Relaxed surfaces of ThSrGd2As4 (P2/c)

Miller indices refer to the conventional cell with roughly a = 7.4 Å, b = 8.5 Å, c = 7.4 Å, beta = 109.8°. A slab's termination, or an adsorbate's site, needn't be the most stable one. Unless it was free, the lattice is the bulk crystal's, which may come from another functional.

A (10-1) slab (32 As, 16 Gd, 8 Sr and 8 Th atoms), relaxed in r2SCAN+rVV10:
64
Lattice="8.4796 0 0 0 16.9758 0 0 0 24.8392" pbc="T T F"
As 5.393 1.133 7.722
As 5.393 9.621 7.722
Sr 3.19 7.429 7.802
Sr 3.19 15.917 7.802
As 0.989 5.243 7.892
As 0.989 13.731 7.892
As 0.997 1.127 7.954
As 5.366 5.247 7.976
Th 7.401 7.421 7.958
As 0.997 9.615 7.954
As 5.366 13.735 7.976
Th 7.401 15.909 7.958
Gd 3.206 3.202 8.064
Gd 7.408 3.192 8.086
Gd 3.206 11.69 8.064
Gd 7.408 11.68 8.086
As 7.477 7.367 10.809
As 7.477 15.855 10.809
Th 1.076 1.073 10.906
Sr 5.296 1.059 10.886
As 3.135 3.244 10.917
Gd 1.068 5.301 10.881
Gd 5.29 5.295 10.918
Sr 5.296 9.547 10.886
Th 1.076 9.561 10.906
As 3.135 11.732 10.917
Gd 1.068 13.789 10.881
Gd 5.29 13.783 10.918
As 7.473 3.24 10.991
As 3.121 7.365 10.993
As 7.473 11.728 10.991
As 3.121 15.853 10.993
As 1.115 1.123 13.846
As 5.243 5.248 13.849
As 1.115 9.611 13.846
As 5.243 13.736 13.849
Gd 7.425 3.193 13.921
As 1.101 5.244 13.922
Th 3.16 7.415 13.933
Gd 7.425 11.681 13.921
As 1.101 13.731 13.922
Th 3.16 15.903 13.933
As 5.239 1.121 14.03
Gd 3.168 3.187 13.958
Sr 7.42 7.429 13.954
As 5.239 9.609 14.03
Gd 3.168 11.675 13.958
Sr 7.42 15.916 13.954
Gd 1.03 5.286 16.776
Gd 5.307 5.296 16.753
Gd 1.03 13.774 16.776
Gd 5.307 13.784 16.753
Th 5.315 1.067 16.881
As 3.247 3.245 16.947
As 7.349 3.241 16.863
As 3.24 7.361 16.885
Th 5.315 9.555 16.881
As 3.247 11.733 16.947
As 7.349 11.729 16.863
As 3.24 15.849 16.885
Sr 1.046 1.059 17.037
Sr 1.046 9.547 17.037
As 7.322 7.355 17.117
As 7.322 15.843 17.117
